Relaxed structures from a DFT study of gaseous PtMe3(OH); name: hydroxotrimethylplatinum

They can include metastable forms and fragments. An ion may have rearranged or come apart. Learned potentials proposed many of the starting structures.

The neutral form of PtMe3(OH) (3 C, 10 H, 1 O and 1 Pt atoms, singlet), relaxed in ωB97X-D3(BJ):
15
pbc="F F F"
Pt -0.136 -0.711 -0.471
C 0.215 -0.463 1.48
H -0.562 -1.012 2.033
H 1.207 -0.886 1.696
H 0.189 0.602 1.745
C 1.204 0.734 -0.977
H 1.323 1.521 -0.218
H 0.952 1.215 -1.936
H 2.163 0.197 -1.084
C -1.323 0.932 -0.585
H -2.243 0.666 -0.038
H -0.916 1.866 -0.17
H -1.574 1.106 -1.646
O -0.295 -2.672 -0.345
H -0.202 -3.095 0.515

The cation of PtMe3(OH) (3 C, 10 H, 1 O and 1 Pt atoms, charge +1, doublet), relaxed in ωB97X-D3(BJ):
15
pbc="F F F"
Pt 0.141 -1.095 0
C -0.251 -0.814 1.967
H -1.142 -1.411 2.209
H 0.634 -1.152 2.525
H -0.438 0.255 2.134
C 0.169 1.5 -2.002
H -0.278 1.923 0.136
H 0.401 0.635 -2.642
H 1 2.215 -2.077
C -0.043 1.095 -0.55
H -0.972 0.438 -0.435
H 0.92 0.687 -0.089
H -0.736 1.984 -2.395
O 0.349 -2.922 0.172
H 0.245 -3.336 1.046

The anion of PtMe3(OH) (3 C, 10 H, 1 O and 1 Pt atoms, charge -1, doublet), relaxed in ωB97X-D3(BJ):
15
pbc="F F F"
Pt -0.353 -2.075 0.642
C -1.171 -0.636 1.858
H -1.926 -1.025 2.57
H -0.346 -0.213 2.473
H -1.626 0.217 1.315
C 0.157 1.156 -1.42
H 1.78 2.319 -0.504
H -0.439 0.264 -1.168
H 0.697 0.946 -2.36
C 1.123 1.46 -0.278
H 0.574 1.68 0.651
H 1.753 0.582 -0.063
H -0.53 1.999 -1.609
O 0.054 -3.545 -0.629
H 0.252 -3.13 -1.478

The neutral form of PtMe2(OH) (2 C, 7 H, 1 O and 1 Pt atoms, doublet), relaxed in ωB97X-D3(BJ):
11
pbc="F F F"
Pt -0.724 0.51 0.028
C -0.343 -1.402 0.515
H 0.35 -1.871 -0.184
H -1.299 -1.933 0.512
H 0.077 -1.433 1.525
C 1.255 0.832 0.136
H 1.59 0.65 1.161
H 1.423 1.883 -0.113
H 1.805 0.189 -0.551
O -2.085 1.364 -1.04
H -2.049 1.21 -1.988

The cation of PtMe2(OH) (2 C, 7 H, 1 O and 1 Pt atoms, charge +1, singlet), relaxed in ωB97X-D3(BJ):
11
pbc="F F F"
Pt -0.664 0.537 0.441
C -0.513 -1.445 0.483
H 0.037 -1.825 -0.374
H -1.531 -1.839 0.532
H 0.024 -1.622 1.426
C 1.232 1.025 0.085
H 1.729 0.773 1.032
H 1.25 2.102 -0.093
H 1.64 0.461 -0.751
O -1.737 1.081 -0.955
H -1.466 0.752 -1.826

The anion of PtMe2(OH) (2 C, 7 H, 1 O and 1 Pt atoms, charge -1, singlet), relaxed in ωB97X-D3(BJ):
11
pbc="F F F"
Pt -0.717 0.451 -0.291
C -0.273 -1.323 0.576
H 0.625 -1.816 0.177
H -1.124 -2.003 0.42
H -0.13 -1.215 1.661
C 1.247 0.703 0.098
H 1.547 0.43 1.119
H 1.484 1.767 -0.048
H 1.872 0.122 -0.594
O -2.255 1.526 -1.085
H -2.277 1.359 -2.032
